Relaxed surfaces of SeY2Bi2Zr (P63/mmc)

Miller indices refer to the conventional cell with roughly a = 4.2 Å, c = 21.2 Å. A slab's termination, or an adsorbate's site, needn't be the most stable one. Unless it was free, the lattice is the bulk crystal's, which may come from another functional.

A (10-14) slab (16 Bi, 8 Se, 16 Y and 8 Zr atoms, net moment 5.4 μB), relaxed in r2SCAN:
48
Lattice="4.1492 0 0 0 26.3729 0 0 0 26.5532" pbc="T T F"
Bi 0 20.375 7.603
Y 2.075 0.492 7.741
Zr 2.075 18.42 8.248
Bi 2.075 15.513 8.512
Se 2.075 11.124 8.648
Bi 2.075 6.696 8.663
Y 0 13.201 8.834
Se 2.075 24.365 8.773
Y 0 9.042 8.996
Bi 0 1.889 9.512
Y 2.075 21.583 9.697
Zr 2.075 4.035 10.018
Zr 0 16.444 10.709
Y 0 25.106 10.652
Bi 2.075 18.671 11.065
Y 2.075 11.245 11.603
Se 0 22.363 11.629
Y 2.075 7.231 11.835
Se 0 9.248 11.796
Bi 0 13.62 11.823
Bi 0 4.929 11.905
Zr 0 2.062 12.68
Bi 2.075 26.226 12.717
Y 0 19.801 13.046
Y 2.075 23.153 13.507
Bi 0 16.728 13.836
Zr 2.075 14.519 13.873
Bi 2.075 11.652 14.648
Bi 2.075 2.961 14.73
Y 0 9.35 14.718
Se 2.075 7.333 14.757
Se 2.075 20.591 14.924
Y 0 5.336 14.95
Bi 0 24.283 15.488
Zr 2.075 0.137 15.844
Y 2.075 17.848 15.901
Zr 0 12.546 16.535
Y 0 21.371 16.856
Bi 2.075 14.692 17.041
Y 2.075 7.539 17.557
Y 2.075 3.38 17.719
Se 0 18.589 17.78
Se 0 5.457 17.905
Bi 0 9.885 17.89
Bi 0 1.068 18.041
Zr 0 24.534 18.305
Y 0 16.089 18.812
Bi 2.075 22.579 18.951

A (1 1 -2 12) slab (32 Bi, 16 Se, 32 Y and 16 Zr atoms, net moment 13.4 μB), relaxed in r2SCAN:
96
Lattice="7.1867 0 0 0 33.2974 0 0 0 25.2269" pbc="T T F"
Bi 2.223 15.554 7.508
Bi 4.964 32.203 7.508
Bi 2.252 10.002 7.562
Bi 4.935 26.651 7.562
Se 7.115 4.395 7.715
Se 0.072 21.044 7.715
Y 0.992 7.128 7.875
Y 6.195 23.777 7.875
Y 5.911 1.748 8.159
Zr 1.403 12.794 8.185
Y 1.276 18.396 8.159
Zr 5.783 29.442 8.185
Se 3.484 2.72 8.996
Bi 5.73 8.317 9.009
Bi 5.852 13.675 8.984
Se 3.702 19.369 8.996
Bi 1.457 24.966 9.009
Bi 1.335 30.324 8.984
Y 4.864 5.273 9.225
Y 2.322 21.922 9.225
Y 4.589 16.578 9.343
Y 2.598 33.227 9.343
Zr 4.509 10.982 9.419
Zr 2.678 27.631 9.419
Y 1.156 3.799 10.324
Y 6.031 20.448 10.324
Zr 1.126 9.549 10.407
Zr 6.06 26.198 10.407
Se 0.147 1.124 10.488
Bi 2.376 6.722 10.516
Se 7.04 17.773 10.488
Bi 4.811 23.37 10.516
Y 1.089 15.206 10.556
Y 6.098 31.855 10.556
Bi 2.321 12.314 10.84
Bi 4.866 28.963 10.84
Y 4.795 2.195 11.574
Y 2.391 18.844 11.574
Zr 4.793 7.951 11.891
Se 3.532 16.186 11.932
Zr 2.394 24.599 11.891
Se 3.655 32.835 11.932
Bi 5.961 5.12 12.017
Bi 6.013 10.699 12.027
Bi 1.225 21.769 12.017
Bi 1.174 27.348 12.027
Y 4.854 13.586 12.102
Y 2.333 30.234 12.102
Y 1.261 0.685 13.124
Y 5.926 17.333 13.124
Bi 2.42 3.572 13.2
Bi 2.368 9.151 13.21
Bi 4.767 20.22 13.2
Bi 4.819 25.799 13.21
Zr 1.2 6.32 13.336
Se 0.062 14.733 13.295
Zr 5.987 22.969 13.336
Se 7.125 31.382 13.295
Y 1.202 12.075 13.653
Y 5.985 28.724 13.653
Bi 5.914 1.956 14.387
Bi 1.272 18.605 14.387
Bi 5.969 7.549 14.711
Se 3.74 13.146 14.739
Y 2.504 15.713 14.671
Bi 1.218 24.198 14.711
Se 3.446 29.795 14.739
Y 4.682 32.362 14.671
Zr 4.72 4.721 14.82
Zr 2.467 21.37 14.82
Y 4.749 10.472 14.903
Y 2.438 27.12 14.903
Zr 0.915 3.288 15.807
Zr 6.271 19.937 15.807
Y 6.191 14.341 15.884
Y 0.995 30.989 15.884
Y 1.271 8.998 16.002
Y 5.916 25.646 16.002
Bi 2.258 0.595 16.243
Bi 2.137 5.953 16.218
Se 7.078 11.55 16.231
Bi 4.928 17.244 16.243
Bi 5.05 22.602 16.218
Se 0.109 28.199 16.231
Zr 4.997 1.477 17.042
Zr 2.19 18.125 17.042
Y 2.318 12.523 17.068
Y 4.869 29.171 17.068
Y 4.585 7.142 17.352
Y 2.601 23.791 17.352
Se 3.522 9.875 17.512
Se 3.665 26.524 17.512
Bi 5.845 4.268 17.665
Bi 1.37 15.365 17.719
Bi 1.341 20.917 17.665
Bi 5.816 32.014 17.719

A (10-16) slab (16 Bi, 8 Se, 16 Y and 8 Zr atoms, net moment 4.8 μB), relaxed in r2SCAN with the first 20 atoms held:
48
Lattice="4.1492 0 0 0 30.8832 0 0 0 24.7575" pbc="T T F"
Y 2.075 26.214 10.531
Zr 0 0.613 10.664
Y 2.075 5.896 10.796
Se 0 7.916 11.092
Se 2.075 23.358 11.092
Y 2.075 9.936 11.389
Zr 0 15.219 11.521
Y 2.075 20.501 11.653
Bi 0 12.215 11.938
Bi 2.075 17.386 11.962
Bi 2.075 1.109 12.82
Bi 0 26.82 12.796
Y 0 23.705 13.104
Zr 2.075 28.988 13.236
Y 0 3.387 13.368
Se 2.075 5.407 13.665
Se 0 20.849 13.665
Y 0 7.427 13.962
Zr 2.075 12.71 14.094
Y 0 17.993 14.226
Bi 0 0.961 7.526
Bi 2.075 5.979 7.58
Y 0 28.761 8.111
Zr 2.075 2.975 8.318
Y 0 8.252 8.319
Se 2.075 10.39 8.432
Se 0 25.912 8.544
Y 0 12.447 8.953
Bi 2.075 14.807 9.12
Bi 0 19.908 9.125
Zr 2.075 17.776 9.212
Y 0 23.075 9.208
Bi 2.075 29.352 10.243
Bi 0 3.608 10.333
Bi 2.075 9.716 14.424
Bi 0 14.855 14.515
Y 2.075 21.132 15.55
Zr 0 26.431 15.546
Bi 2.075 24.298 15.632
Bi 0 29.399 15.637
Y 2.075 0.876 15.804
Se 2.075 18.295 16.213
Se 0 2.934 16.325
Y 2.075 5.072 16.439
Zr 0 10.349 16.44
Y 2.075 15.445 16.647
Bi 0 7.345 17.177
Bi 2.075 12.362 17.231
